Relaxed surfaces of ThOSe (P4/nmm)

Miller indices refer to the conventional cell with roughly a = 4.0 Å, c = 7.1 Å. A slab's termination, or an adsorbate's site, needn't be the most stable one. Unless it was free, the lattice is the bulk crystal's, which may come from another functional.

A (001) slab (4 O, 4 Se and 4 Th atoms), relaxed in r2SCAN+rVV10:
12
Lattice="4.0277 0 0 0 4.0277 0 0 0 27.7456" pbc="T T F"
Se 3.021 3.021 7.733
Th 1.007 1.007 9.041
O 3.021 1.007 10.36
O 1.007 3.021 10.36
Th 3.021 3.021 11.679
Se 1.007 1.007 12.901
Se 3.021 3.021 14.845
Th 1.007 1.007 16.067
O 3.021 1.007 17.386
O 1.007 3.021 17.386
Th 3.021 3.021 18.705
Se 1.007 1.007 20.013

A (001) slab with CO added as an adsorbate (1 C, 9 O, 8 Se and 8 Th atoms), relaxed in r2SCAN+rVV10 with the first 16 atoms held:
26
Lattice="4.0277 4.0277 0 -4.0277 4.0277 0 0 0 27.7456" pbc="T T F"
Se -1.007 3.021 6.483
Se 3.021 3.021 6.483
Th 1.007 1.007 7.791
Th 1.007 5.035 7.791
O -1.007 1.007 9.11
O -3.021 3.021 9.11
O 1.007 3.021 9.11
O -1.007 5.035 9.11
Th -1.007 3.021 10.429
Th 3.021 3.021 10.429
Se 1.007 1.007 11.651
Se 1.007 5.035 11.651
Se -1.007 3.021 13.595
Se 3.021 3.021 13.595
Th 1.007 1.007 14.817
Th 1.007 5.035 14.817
O -1.007 1.015 16.137
O -3.012 3.021 16.137
O 0.999 3.021 16.137
O -1.007 5.027 16.137
Th -1.006 3.021 17.436
Th 3.021 3.021 17.471
Se 1.008 1.008 18.769
Se 1.008 5.035 18.769
C -1 7.052 20.196
O -0.997 7.054 21.323

A (001) slab with CO added as an adsorbate (1 C, 9 O, 8 Se and 8 Th atoms), relaxed in r2SCAN+rVV10 with the first 16 atoms held:
26
Lattice="4.0277 4.0277 0 -4.0277 4.0277 0 0 0 27.7456" pbc="T T F"
Se -1.007 3.021 6.483
Se 3.021 3.021 6.483
Th 1.007 1.007 7.791
Th 1.007 5.035 7.791
O -1.007 1.007 9.11
O -3.021 3.021 9.11
O 1.007 3.021 9.11
O -1.007 5.035 9.11
Th -1.007 3.021 10.429
Th 3.021 3.021 10.429
Se 1.007 1.007 11.651
Se 1.007 5.035 11.651
Se -1.007 3.021 13.595
Se 3.021 3.021 13.595
Th 1.007 1.007 14.817
Th 1.007 5.035 14.817
O -1.007 1.008 16.136
O -3.02 3.02 16.136
O 1.006 3.02 16.135
O -1.007 5.033 16.135
Th 3.021 3.02 17.438
Th -1.007 3.021 17.473
Se -3.021 5.034 18.749
Se 1.007 5.034 18.749
O -1.007 3.017 20.554
C -1.007 3.009 21.683
